Relaxed crystal structures

Sr2Cu(BO3)2 (P21/c), relaxed in r2SCAN:
{"group": "P2_1/c", "cell": {"a": 5.727, "b": 8.822, "c": 6.011, "beta": 116.65}, "sites": [["Sr", "4e", 0.3287, 0.1047, 0.6614], ["Cu", "2a", 0, 0, 0], ["B", "4e", 0.1971, 0.7481, 0.3396], ["O", "4e", 0.0353, 0.1864, 0.1853], ["O", "4e", 0.2058, 0.5941, 0.8186], ["O", "4e", 0.4116, 0.6632, 0.3846]]}

Sr2VO(PO4)2 (Cc), relaxed in r2SCAN:
{"group": "Cc", "cell": {"a": 7.357, "b": 15.824, "c": 6.73, "beta": 120.59}, "sites": [["Sr", "4a", 0, 0.042, 0], ["Sr", "4a", 0.002, 0.3756, 0.4988], ["V", "4a", 0.2278, 0.2452, 0.2277], ["P", "4a", 0.0019, 0.1638, 0.5029], ["P", "4a", 0.0029, 0.422, 0.0018], ["O", "4a", 0.0034, 0.2095, 0.0092], ["O", "4a", 0.1093, 0.1075, 0.7177], ["O", "4a", 0.1267, 0.3628, 0.217], ["O", "4a", 0.1608, 0.2227, 0.4803], ["O", "4a", 0.1652, 0.4765, 0.987], ["O", "4a", 0.3392, 0.0252, 0.5186], ["O", "4a", 0.3471, 0.2749, 0.0246], ["O", "4a", 0.3825, 0.1366, 0.2853], ["O", "4a", 0.3921, 0.3928, 0.7888]]}

SrLaMnTaO6 (P21), relaxed in r2SCAN:
{"group": "P2_1", "cell": {"a": 5.676, "b": 5.76, "c": 8.083, "beta": 89.96}, "sites": [["La", "2a", 0.7431, 0.047, 0.0008], ["Sr", "2a", 0.7583, 0.9684, 0.4991], ["Mn", "2a", 0.2492, 0.0069, 0.7474], ["Ta", "2a", 0.7539, 0.5041, 0.7458], ["O", "2a", 0.8382, 0.477, 0.9916], ["O", "2a", 0.6752, 0.5256, 0.5126], ["O", "2a", 0.4723, 0.3029, 0.8018], ["O", "2a", 0.0337, 0.6988, 0.7198], ["O", "2a", 0.5503, 0.7788, 0.8048], ["O", "2a", 0.9406, 0.2182, 0.7154]]}
